Relaxed structures: Fm-3m LaBi(100) on Fm-3m Au(111)

5 cells of LaBi(100) on 15 of Au(111), with [031] along [3-41]; the film is strained by +1.9% and −1.9% in the plane and +0.2% along its normal. The learned potential PET-MAD placed the film on the substrate, for up to three pairs of terminations. DFT then relaxed up to 6 Å on each side of the interface, with the rest of the substrate held and the rest of the film rigid, and the same atoms of each slab alone.

The interface (75 Au, 20 Bi and 20 La atoms), relaxed in r2SCAN+rVV10:
115
Lattice="-2.9074 10.0714 0 -10.1757 -2.5178 0 0 0 35.84" pbc="T T F"
Au -10.174 -0.842 6.793
Au -7.267 -0.842 6.793
Au -4.359 -0.842 6.793
Au -8.721 1.676 6.793
Au -5.813 1.676 6.793
Au -2.906 1.676 6.793
Au -10.174 4.194 6.793
Au -7.267 4.194 6.793
Au -4.359 4.194 6.793
Au -1.452 4.194 6.793
Au -11.628 6.712 6.793
Au -8.721 6.711 6.793
Au -5.813 6.711 6.793
Au -2.906 6.711 6.793
Au -4.359 9.229 6.793
Au -8.722 -0.004 9.221
Au -5.814 -0.004 9.221
Au -2.907 -0.004 9.221
Au -10.176 2.514 9.221
Au -7.268 2.514 9.221
Au -4.361 2.514 9.221
Au -1.454 2.514 9.221
Au -11.629 5.032 9.221
Au -8.722 5.032 9.221
Au -5.814 5.032 9.221
Au -2.907 5.032 9.221
Au -10.176 7.55 9.221
Au -7.268 7.55 9.221
Au -4.361 7.55 9.221
Au -2.907 10.067 9.221
Au -8.722 -1.679 11.592
Au -10.176 0.839 11.592
Au -7.268 0.839 11.592
Au -4.361 0.839 11.592
Au -1.454 0.839 11.592
Au -11.629 3.357 11.592
Au -8.722 3.357 11.592
Au -5.815 3.357 11.592
Au -2.907 3.357 11.592
Au -10.176 5.875 11.592
Au -7.268 5.875 11.592
Au -4.361 5.875 11.592
Au -8.722 8.393 11.592
Au -5.815 8.393 11.592
Au -2.907 8.393 11.592
Au -7.249 -0.81 13.945
Au -8.677 1.658 13.931
Au -10.161 4.224 13.898
Au -4.326 4.199 13.895
Au -11.661 6.702 13.924
Au -8.677 6.694 13.946
Au -5.828 6.736 13.888
Au -4.34 9.24 13.918
Au -10.151 -0.834 13.986
Au -4.387 -0.836 13.974
Au -5.786 1.678 13.965
Au -2.878 1.674 13.957
Au -7.274 4.159 13.988
Au -1.448 4.152 13.968
Au -2.865 6.67 13.984
Au -10.104 2.534 16.177
Au -5.726 5.073 16.21
Au -10.192 7.549 16.168
Au -4.402 7.535 16.232
Au -2.885 -0.018 16.29
Au -4.309 2.565 16.309
Au -8.694 -0.005 16.423
Au -7.223 2.574 16.416
Au -11.578 5.032 16.384
Au -8.688 5.052 16.404
Au -2.813 5.057 16.435
Au -7.304 7.56 16.434
Au -2.903 10.001 16.395
Au -5.782 0.04 16.481
Au -1.425 2.487 16.476
La -3.557 1.208 19.043
La -10.275 1.708 19.022
La -6.77 4.748 19.01
Bi -10.103 4.984 19.029
La -3.252 7.753 19.009
La -9.919 8.262 19.016
Bi -10.377 -1.537 19.064
Bi -6.911 1.442 19.05
Bi -3.444 4.465 19.122
Bi -6.58 8.019 19.127
La -10.389 -1.557 22.346
La -6.903 1.463 22.346
La -10.099 4.991 22.337
Bi -3.559 1.213 22.371
Bi -10.242 1.717 22.359
La -3.411 4.489 22.361
Bi -6.759 4.732 22.358
Bi -3.264 7.763 22.359
La -6.612 8.008 22.362
Bi -9.957 8.263 22.358
Bi -10.393 -1.558 25.625
Bi -6.904 1.464 25.625
Bi -3.415 4.485 25.625
Bi -10.102 4.989 25.625
Bi -6.614 8.01 25.625
La -3.557 1.212 25.685
La -10.244 1.716 25.685
La -6.755 4.737 25.685
La -3.266 7.758 25.685
La -9.953 8.262 25.685
La -10.392 -1.553 28.835
La -6.903 1.468 28.835
La -3.415 4.489 28.835
La -10.102 4.993 28.835
La -6.613 8.014 28.835
Bi -3.558 1.215 28.975
Bi -10.245 1.719 28.975
Bi -6.756 4.74 28.975
Bi -3.267 7.762 28.975
Bi -9.954 8.265 28.975

The strained slab of Fm-3m LaBi(100) alone (20 Bi and 20 La atoms), relaxed in r2SCAN+rVV10:
40
Lattice="-2.9074 10.0714 0 -10.1757 -2.5178 0 0 0 23.04" pbc="T T F"
Bi -10.389 -1.547 6.51
Bi -6.9 1.474 6.509
Bi -3.411 4.495 6.51
Bi -10.098 4.999 6.51
Bi -6.609 8.021 6.51
La -3.557 1.222 6.669
La -10.244 1.726 6.669
La -6.755 4.747 6.669
La -3.266 7.768 6.669
La -9.953 8.272 6.669
La -10.39 -1.551 9.866
Bi -3.558 1.219 9.904
La -6.901 1.471 9.865
Bi -10.245 1.722 9.904
La -3.413 4.492 9.865
Bi -6.756 4.744 9.904
La -10.1 4.995 9.865
Bi -3.267 7.765 9.904
La -6.61 8.017 9.865
Bi -9.954 8.269 9.904
Bi -10.393 -1.558 13.161
La -3.557 1.212 13.221
Bi -6.904 1.464 13.161
La -10.243 1.716 13.221
Bi -3.415 4.485 13.161
La -6.755 4.737 13.221
Bi -10.102 4.989 13.161
La -3.266 7.758 13.221
Bi -6.613 8.01 13.161
La -9.953 8.262 13.221
La -10.392 -1.553 16.371
La -6.903 1.468 16.371
La -3.414 4.49 16.371
La -10.101 4.993 16.371
La -6.612 8.015 16.371
Bi -3.557 1.215 16.511
Bi -10.244 1.719 16.511
Bi -6.755 4.74 16.511
Bi -3.266 7.762 16.511
Bi -9.953 8.265 16.511
